Relaxed structures from a DFT study of rock-salt MgO; (111) film clamped to the lattice of NbN

They can include metastable forms, forms that only their symmetry keeps from distorting, and reference structures, such as a clean host or a free molecule. Many lattices were held, and may come from another functional. Learned potentials proposed many of the starting structures, and made any amorphous part.

A crystal, started in the rock salt structure (MgO), relaxed in PBEsol while clamped as a (111) film:
{"group": "R-3m", "cell": {"a": 3.098, "c": 7.187}, "sites": [["Mg", "3b", 0, 0, 0.5], ["O", "3a", 0, 0, 0]]}

A crystal, started in the rock salt structure (MgO), relaxed in r2SCAN+rVV10 while clamped as a (111) film:
{"group": "R-3m", "cell": {"a": 3.115, "c": 7.12}, "sites": [["Mg", "3b", 0, 0, 0.5], ["O", "3a", 0, 0, 0]]}

A crystal, started in the rock salt structure (MgO), relaxed in LDA while clamped as a (111) film:
{"group": "R-3m", "cell": {"a": 3.082, "c": 7.076}, "sites": [["Mg", "3b", 0, 0, 0.5], ["O", "3a", 0, 0, 0]]}
